Relaxed structures: P42/mnm TiO2(110) on I4/mmm Sr4P2O(110)

3 cells of TiO2(110) on 1 of Sr4P2O(110), with [1-1-1] along [1-10]; the film is strained by −1.1% and −5.0% in the plane and +1.0% along its normal. The learned potential PET-MAD placed the film on the substrate, for up to three pairs of terminations. DFT then relaxed up to 6 Å on each side of the interface, with the rest of the substrate held and the rest of the film rigid, and the same atoms of each slab alone.

The interface (79 O, 14 P, 28 Sr and 36 Ti atoms), relaxed in r2SCAN+rVV10:
157
Lattice="6.7825 0 0 -3.3913 7.9737 0 0 0 57.6" pbc="T T F"
Sr 1.264 7.965 6.951
O 3.233 7.956 8.245
P 3.565 2.25 8.554
Sr 0.074 2.724 8.579
Sr 3.473 5.25 8.581
P 0.169 5.714 8.562
Sr 1.862 -0.001 9.733
Sr 1.859 7.972 10.208
P 0.07 2.173 11.75
O -0.016 7.972 11.696
Sr 3.347 2.754 11.751
Sr -0.043 5.218 11.751
P 3.462 5.798 11.754
Sr 1.696 0 13.394
Sr 5.087 0 13.394
O 0 0 15.09
P 3.391 2.155 15.09
Sr 0 2.791 15.09
Sr 3.391 5.183 15.09
P 0 5.819 15.09
Sr 1.696 0 16.786
Sr 5.087 0 16.786
O 3.391 0 18.481
P 0 2.155 18.481
Sr 3.391 2.791 18.481
Sr 0 5.183 18.481
P 3.391 5.819 18.481
Sr 1.696 0 20.177
Sr 5.087 0 20.177
O 0 0 21.872
P 3.391 2.155 21.872
Sr 0 2.791 21.872
Sr 3.391 5.183 21.872
P 0 5.819 21.872
Sr 1.696 0 23.568
Sr 5.087 0 23.568
P 3.451 5.834 25.116
P 0.04 2.137 25.171
Sr 3.348 2.811 25.32
Sr -0.073 5.193 25.337
O -0.014 7.914 25.275
Sr 1.86 7.898 26.811
Sr 1.829 0.036 27.195
P 3.511 2.333 28.354
P 0.147 5.713 28.477
O 6.684 0.102 28.667
Sr 0.055 2.627 28.898
Sr 3.716 5.41 29.163
Sr 4.691 0.067 30.076
O 4.423 4.568 31.441
O 5.653 1.886 31.48
O 3.239 7.157 31.523
Ti 4.998 3.204 32.536
Ti 3.857 5.92 32.645
O 0.993 7.706 32.607
O 1.1 1.387 32.681
O 3.264 2.348 32.652
O -0.039 4.047 32.688
O 2.129 5.01 32.682
O -1.162 6.722 32.677
Ti 6.156 0.577 32.946
Ti 2.732 0.552 33.119
Ti 1.628 3.214 33.093
Ti 0.474 5.846 33.074
O 5.549 1.868 34.12
O 4.439 4.515 34.084
O 3.314 7.201 34.135
O 2.756 0.551 34.894
O 1.628 3.206 34.878
O 0.491 5.871 34.864
Ti 4.444 4.532 35.908
O 5.007 0.046 36.15
O 0.493 1.05 36.138
O 3.874 2.707 36.142
O -0.637 3.704 36.135
O 2.745 5.367 36.143
O -1.767 6.362 36.124
Ti 5.569 1.887 36.202
Ti 3.319 7.183 36.226
Ti 2.183 1.881 36.287
Ti 1.053 4.537 36.276
Ti -0.076 7.188 36.279
O 2.748 0.548 37.501
O 1.618 3.206 37.501
O 0.487 5.864 37.501
O 5.577 1.878 38.184
O 4.446 4.536 38.184
O 3.316 7.194 38.184
Ti 2.749 0.548 39.48
Ti 6.141 0.549 39.48
O 1.061 1.38 39.482
O 3.307 2.377 39.478
Ti 1.619 3.206 39.48
Ti 5.011 3.207 39.48
O -0.069 4.038 39.482
O 2.176 5.035 39.478
Ti 0.489 5.864 39.48
Ti 3.88 5.865 39.48
O -1.2 6.696 39.482
O 1.046 7.692 39.478
O 5.574 1.877 40.777
O 4.444 4.535 40.777
O 3.313 7.193 40.777
O 2.751 0.549 41.459
O 1.62 3.207 41.459
O 0.49 5.865 41.459
O 5.018 0.051 42.757
O 0.481 1.048 42.754
Ti 2.185 1.878 42.756
Ti 5.576 1.877 42.755
O 3.887 2.709 42.757
O -0.65 3.705 42.754
Ti 1.054 4.536 42.756
Ti 4.445 4.535 42.755
O 2.757 5.367 42.757
O -1.78 6.363 42.754
Ti -0.076 7.194 42.756
Ti 3.315 7.193 42.755
O 2.748 0.548 44.052
O 1.618 3.206 44.052
O 0.487 5.864 44.052
O 5.577 1.878 44.735
O 4.446 4.536 44.735
O 3.316 7.194 44.735
Ti 6.143 0.551 45.92
Ti 5.013 3.209 45.92
Ti 3.882 5.867 45.92
O 1.042 1.372 46.078
O 3.328 2.383 46.079
O -0.089 4.03 46.078
O 2.197 5.041 46.079
O -1.219 6.688 46.078
O 1.067 7.699 46.079
Ti 2.751 0.549 46.227
Ti 1.62 3.207 46.227
Ti 0.49 5.865 46.227
O 5.575 1.878 47.304
O 4.445 4.536 47.304
O 3.315 7.194 47.304
O 2.746 0.546 48.075
O 1.616 3.204 48.075
O 0.485 5.862 48.075
Ti 5.575 1.876 49.088
Ti 4.445 4.534 49.088
Ti 3.314 7.192 49.088
O 5.059 0.065 49.465
O 0.437 1.027 49.477
O 3.929 2.723 49.465
O -0.694 3.685 49.477
O 2.798 5.381 49.465
O -1.824 6.343 49.477
Ti 2.181 1.879 49.592
Ti 1.05 4.537 49.592
Ti -0.08 7.195 49.592
O 2.752 0.551 50.684
O 1.621 3.209 50.684
O 0.491 5.867 50.684

The strained slab of P42/mnm TiO2(110) alone (72 O and 36 Ti atoms), relaxed in r2SCAN+rVV10:
108
Lattice="6.7825 0 0 -3.3913 7.9737 0 0 0 33.6" pbc="T T F"
O 5.558 1.887 7.241
O 4.428 4.545 7.241
O 3.297 7.203 7.241
Ti 6.143 0.567 8.332
Ti 5.013 3.225 8.331
Ti 3.882 5.883 8.331
O 1.113 1.415 8.393
O -0.018 4.073 8.395
O -1.148 6.731 8.394
O 3.266 2.375 8.46
O 2.135 5.033 8.459
O 1.005 7.691 8.459
Ti 2.746 0.563 8.808
Ti 1.615 3.221 8.808
Ti 0.485 5.879 8.808
O 5.596 1.903 9.853
O 4.465 4.562 9.853
O 3.335 7.22 9.853
O 2.722 0.556 10.6
O 1.592 3.214 10.6
O 0.461 5.872 10.6
Ti 5.566 1.893 11.704
Ti 4.435 4.551 11.704
Ti 3.305 7.209 11.704
O 4.984 0.057 11.837
O 3.854 2.714 11.837
O 2.724 5.373 11.837
O 0.486 1.068 11.866
O -0.645 3.726 11.866
O -1.775 6.384 11.866
Ti 2.172 1.889 11.988
Ti 1.042 4.547 11.988
Ti -0.089 7.205 11.988
O 2.737 0.563 13.181
O 1.606 3.22 13.181
O 0.476 5.878 13.181
O 5.565 1.893 13.864
O 4.435 4.551 13.864
O 3.305 7.208 13.864
Ti 2.738 0.563 15.16
Ti 6.13 0.564 15.161
O 1.05 1.395 15.162
O 3.295 2.391 15.158
Ti 1.608 3.221 15.16
Ti 5 3.222 15.161
O -0.08 4.052 15.162
O 2.165 5.049 15.158
Ti 0.478 5.879 15.16
Ti 3.869 5.879 15.161
O -1.211 6.71 15.162
O 1.035 7.707 15.158
O 5.563 1.891 16.457
O 4.433 4.549 16.457
O 3.302 7.207 16.457
O 2.739 0.564 17.139
O 1.609 3.222 17.139
O 0.478 5.88 17.139
O 5.007 0.065 18.438
O 0.469 1.062 18.434
Ti 2.174 1.893 18.436
Ti 5.564 1.892 18.436
O 3.876 2.723 18.438
O -0.661 3.72 18.434
Ti 4.434 4.55 18.436
Ti 1.043 4.551 18.436
O 2.746 5.381 18.438
O -1.791 6.378 18.434
Ti -0.087 7.208 18.436
Ti 3.304 7.208 18.436
O 2.737 0.563 19.733
O 1.606 3.22 19.733
O 0.476 5.878 19.733
O 5.565 1.893 20.415
O 4.435 4.551 20.415
O 3.305 7.208 20.415
Ti 6.132 0.566 21.6
Ti 5.002 3.224 21.6
Ti 3.871 5.882 21.6
O 1.031 1.386 21.758
O 3.316 2.398 21.759
O -0.1 4.044 21.758
O 2.186 5.056 21.759
O -1.23 6.702 21.758
O 1.055 7.714 21.759
Ti 2.739 0.564 21.907
Ti 1.609 3.221 21.907
Ti 0.479 5.879 21.907
O 5.564 1.893 22.984
O 4.434 4.551 22.984
O 3.304 7.209 22.984
O 2.735 0.561 23.755
O 1.605 3.219 23.755
O 0.474 5.876 23.755
Ti 5.564 1.89 24.768
Ti 4.434 4.548 24.768
Ti 3.303 7.206 24.768
O 5.048 0.08 25.145
O 3.918 2.738 25.145
O 2.787 5.396 25.145
O 0.425 1.042 25.157
O -0.705 3.7 25.157
O -1.835 6.358 25.157
Ti 2.17 1.893 25.272
Ti 1.039 4.551 25.272
Ti -0.091 7.209 25.272
O 2.74 0.566 26.364
O 1.61 3.223 26.364
O 0.48 5.881 26.364
